Relaxed structures: P-3m1 CaI2(0001) on R-3m NaYS2(0001)

3 cells of CaI2(0001) on 4 of NaYS2(0001), with [01-10] along [1-210]; the film is strained by +2.2% and +2.2% in the plane and −2.3% along its normal. The learned potential PET-MAD placed the film on the substrate, for up to three pairs of terminations. DFT then relaxed up to 6 Å on each side of the interface, with the rest of the substrate held and the rest of the film rigid, and the same atoms of each slab alone.

The interface (9 Ca, 18 I, 12 Na, 24 S and 12 Y atoms), relaxed in r2SCAN+rVV10:
75
Lattice="-7.9174 0 0 3.9587 -6.8567 0 0 0 51.84" pbc="T T F"
Na -2.009 -3.445 6.681
Na -3.988 -0.017 6.681
S -0.016 -4.58 8.03
S -1.995 -1.152 8.03
S -3.95 -4.564 8.091
S -5.93 -1.136 8.091
Y 1.997 -5.706 9.542
Y 0.018 -2.277 9.542
Y -2.002 -5.727 9.608
Y -3.981 -2.298 9.608
S 0.021 -6.843 11.084
S -1.959 -3.414 11.084
S 1.956 -3.441 11.086
S -0.023 -0.012 11.086
Na -3.959 -4.571 12.861
Na 0 -4.571 12.861
Na -5.938 -1.143 12.861
Na -1.979 -1.143 12.861
S -1.979 -5.714 14.624
S 1.979 -5.714 14.624
S -3.959 -2.286 14.624
S 0 -2.286 14.624
Y -1.979 -3.428 16.139
Y 1.979 -3.428 16.139
Y -3.959 0 16.139
Y 0 0 16.139
S -3.959 -4.571 17.654
S 0 -4.571 17.654
S -5.938 -1.143 17.654
S -1.979 -1.143 17.654
Na -1.979 -5.714 19.417
Na 1.979 -5.714 19.417
Na -3.959 -2.286 19.417
Na 0 -2.286 19.417
S -3.944 -6.848 21.192
S -5.92 -3.418 21.188
S -1.996 -3.433 21.195
S -3.97 -0.01 21.194
Y -3.982 -4.582 22.728
Y 0.021 -4.557 22.683
Y -5.959 -1.154 22.725
Y -1.958 -1.128 22.691
S -1.975 -5.708 24.221
S 1.973 -5.71 24.21
S 0.003 -2.284 24.208
S -3.957 -2.283 24.252
Na 0.015 -6.844 25.595
Na -1.949 -3.409 25.589
I -5.719 -3.276 28.055
I -1.81 -0.982 28.09
I -1.766 -5.519 28.158
Ca -7.05 -1.022 29.776
Ca 0.896 -5.503 29.855
Ca -3.15 -3.237 29.878
I -4.396 -5.587 31.552
I -0.466 -3.234 31.559
I -4.441 -0.94 31.556
I -1.772 -5.543 34.919
I -5.731 -3.257 34.919
I -1.772 -0.972 34.919
Ca 0.867 -5.543 36.658
Ca -3.092 -3.257 36.658
Ca -7.05 -0.972 36.658
I -4.411 -5.543 38.397
I -0.453 -3.257 38.397
I -4.411 -0.972 38.397
I -1.772 -5.545 41.744
I -5.731 -3.259 41.744
I -1.772 -0.974 41.744
Ca 0.868 -5.546 43.472
Ca -3.091 -3.26 43.472
Ca -7.05 -0.975 43.472
I -4.41 -5.543 45.191
I -0.452 -3.258 45.191
I -4.41 -0.972 45.191

The strained slab of P-3m1 CaI2(0001) alone (9 Ca and 18 I atoms), relaxed in r2SCAN+rVV10:
27
Lattice="-7.9174 0 0 3.9587 -6.8567 0 0 0 30.24" pbc="T T F"
I -1.761 -5.539 6.587
I -5.72 -3.253 6.587
I -1.761 -0.968 6.587
Ca 0.879 -5.539 8.31
Ca -3.08 -3.253 8.31
Ca -7.039 -0.968 8.31
I -4.4 -5.536 10.04
I -0.442 -3.251 10.04
I -4.4 -0.965 10.04
I -1.768 -5.54 13.382
I -5.727 -3.255 13.382
I -1.768 -0.969 13.382
Ca 0.871 -5.54 15.121
Ca -3.088 -3.255 15.121
Ca -7.046 -0.969 15.121
I -4.407 -5.54 16.86
I -0.449 -3.255 16.86
I -4.407 -0.969 16.86
I -1.768 -5.542 20.207
I -5.727 -3.257 20.207
I -1.768 -0.971 20.207
Ca 0.871 -5.543 21.935
Ca -3.087 -3.258 21.935
Ca -7.046 -0.972 21.935
I -4.407 -5.541 23.653
I -0.448 -3.255 23.653
I -4.407 -0.97 23.653
